Relaxed surfaces of CsSrBr3 (Pnma)

Miller indices refer to the conventional cell with roughly a = 8.4 Å, b = 11.8 Å, c = 8.2 Å. A slab's termination, or an adsorbate's site, needn't be the most stable one. Unless it was free, the lattice is the bulk crystal's, which may come from another functional.

A (010) slab (12 Br, 4 Cs and 4 Sr atoms), relaxed in r2SCAN with the first 10 atoms held:
20
Lattice="8.1982 0 0 0 8.4796 0 0 0 25.7071" pbc="T T F"
Br 4.704 0.123 11.602
Cs 3.964 3.75 11.602
Br 7.593 4.363 11.602
Cs 0.135 7.99 11.602
Br 1.653 1.733 14.105
Br 2.446 5.972 14.105
Sr 4.099 0 14.56
Sr 0 4.24 14.56
Br 5.752 2.507 15.015
Br 6.545 6.747 15.015
Br 5.715 2.48 8.214
Br 6.582 6.72 8.214
Sr 8.126 4.183 8.703
Sr 4.172 8.423 8.703
Br 1.761 1.787 9.085
Br 2.338 6.027 9.085
Cs 0.07 0.495 17.251
Cs 4.029 4.735 17.251
Br 0.474 4.102 17.515
Br 3.625 8.342 17.515

A (100) slab (24 Br, 8 Cs and 8 Sr atoms), relaxed in r2SCAN:
40
Lattice="8.1982 0 0 0 11.8293 0 0 0 32.5648" pbc="T T F"
Br 6.777 6.041 8.525
Br 6.777 11.703 8.525
Br 3.463 8.872 9.567
Br 4.159 2.957 9.869
Cs 7.976 2.957 9.897
Sr 4.254 6.005 9.961
Sr 4.254 11.739 9.961
Cs 8.057 8.872 10.325
Br 1.701 0.307 11.628
Br 1.701 5.607 11.628
Br 5.684 6.307 12.567
Br 5.684 11.437 12.567
Cs 3.919 2.957 13.603
Br 7.666 2.957 14.121
Sr 0.049 5.933 14.149
Br 0.604 8.872 14.055
Sr 0.049 11.811 14.149
Cs 4.219 8.872 14.734
Br 2.491 0.443 15.886
Br 2.491 5.472 15.886
Br 6.59 6.357 16.678
Br 6.59 11.387 16.678
Cs 0.12 2.957 17.831
Sr 4.148 0.018 18.415
Sr 4.148 5.897 18.415
Br 3.567 8.872 18.444
Br 4.703 2.957 18.51
Cs 8.018 8.872 18.962
Br 1.585 0.392 19.998
Br 1.585 5.522 19.998
Br 5.8 6.222 20.936
Br 5.8 11.522 20.936
Cs 3.958 2.957 22.24
Sr 0.155 0.091 22.604
Sr 0.155 5.824 22.604
Br 0.06 8.872 22.696
Cs 3.877 8.872 22.668
Br 7.562 2.957 22.997
Br 2.678 0.126 24.04
Br 2.678 5.789 24.04

A (010) slab (12 Br, 4 Cs and 4 Sr atoms), relaxed in r2SCAN:
20
Lattice="8.1982 0 0 0 8.4796 0 0 0 28.2093" pbc="T T F"
Br 4.721 0.107 8.008
Cs 8.161 8.118 8.461
Br 2.206 6.081 10.546
Sr 4.078 0.046 10.849
Br 1.574 1.788 10.755
Sr 0.044 4.247 11.464
Br 6.444 6.655 11.523
Br 5.891 2.385 11.704
Br 3.456 8.319 13.884
Cs 8.038 0.405 14.108
Cs 4.26 4.645 14.102
Br 0.643 4.079 14.325
Br 6.406 6.625 16.505
Sr 4.055 0.007 16.746
Br 5.854 2.415 16.687
Sr 0.022 4.286 17.36
Br 2.525 6.028 17.455
Br 1.893 1.841 17.663
Cs 4.136 3.878 19.749
Br 7.576 4.346 20.201

A (101) slab (24 Br, 8 Cs and 8 Sr atoms), relaxed in r2SCAN with the first 20 atoms held:
40
Lattice="11.8293 0 0 0 11.7947 0 0 0 26.2128" pbc="T T F"
Br 6.37 5.602 11.02
Br 11.374 5.602 11.02
Br 2.957 8.216 11.054
Br 8.872 2.141 11.225
Sr 0 2.65 11.575
Sr 5.915 2.65 11.575
Sr 0 8.548 11.575
Sr 5.915 8.548 11.575
Br 2.957 3.159 11.924
Br 8.872 8.879 12.095
Br 0.455 11.494 12.129
Br 5.459 11.494 12.129
Cs 8.872 5.758 14.084
Cs 8.872 0.048 14.278
Br 6.37 3.105 14.538
Br 11.374 3.105 14.538
Br 0.455 7.894 14.505
Br 5.459 7.894 14.505
Cs 2.957 10.951 14.765
Cs 2.957 5.241 14.959
Br 0.445 2.278 8.637
Br 5.47 2.278 8.637
Cs 8.872 6.469 8.632
Br 6.329 9.048 8.631
Br 11.415 9.048 8.631
Cs 8.872 11.616 8.63
Cs 2.957 5.093 8.974
Cs 2.957 11.458 9.219
Br 6.164 11.309 16.89
Br 11.58 11.309 16.89
Br 2.957 2.14 17.083
Br 8.872 8.012 17.138
Sr 5.964 2.501 17.413
Sr 11.78 2.501 17.413
Sr 0.02 8.323 17.398
Sr 5.895 8.323 17.398
Br 0.463 5.407 17.944
Br 5.452 5.407 17.944
Br 2.957 8.824 17.854
Br 8.872 2.526 18.077

A (001) slab (24 Br, 8 Cs and 8 Sr atoms), relaxed in r2SCAN:
40
Lattice="8.4796 0 0 0 11.8293 0 0 0 31.9831" pbc="T T F"
Br 6.833 0.182 8.391
Br 6.833 5.733 8.391
Br 4.171 8.872 9.588
Cs 7.984 8.872 9.831
Cs 0.026 2.957 9.903
Sr 4.395 0.005 9.97
Sr 4.395 5.91 9.97
Br 3.844 2.957 10.266
Br 1.672 6.251 11.368
Br 1.672 11.493 11.368
Br 5.926 6.196 12.495
Br 5.926 11.548 12.495
Br 8.429 2.957 13.565
Cs 3.786 8.872 13.784
Sr 0.101 5.929 13.95
Sr 0.101 11.815 13.95
Cs 4.761 2.957 14.132
Br 0.162 8.872 14.5
Br 2.657 0.348 15.522
Br 2.657 5.567 15.522
Br 6.897 0.348 16.461
Br 6.897 5.567 16.461
Br 4.402 8.872 17.483
Cs 0.522 2.957 17.851
Sr 4.341 5.929 18.033
Sr 4.341 11.815 18.033
Cs 8.026 8.872 18.199
Br 4.189 2.957 18.418
Br 1.687 6.196 19.488
Br 1.687 11.548 19.488
Br 5.912 6.251 20.615
Br 5.912 11.493 20.615
Br 8.084 2.957 21.717
Sr 0.156 0.005 22.013
Sr 0.156 5.91 22.013
Cs 4.266 2.957 22.08
Cs 3.744 8.872 22.152
Br 8.41 8.872 22.395
Br 2.593 0.182 23.592
Br 2.593 5.733 23.592
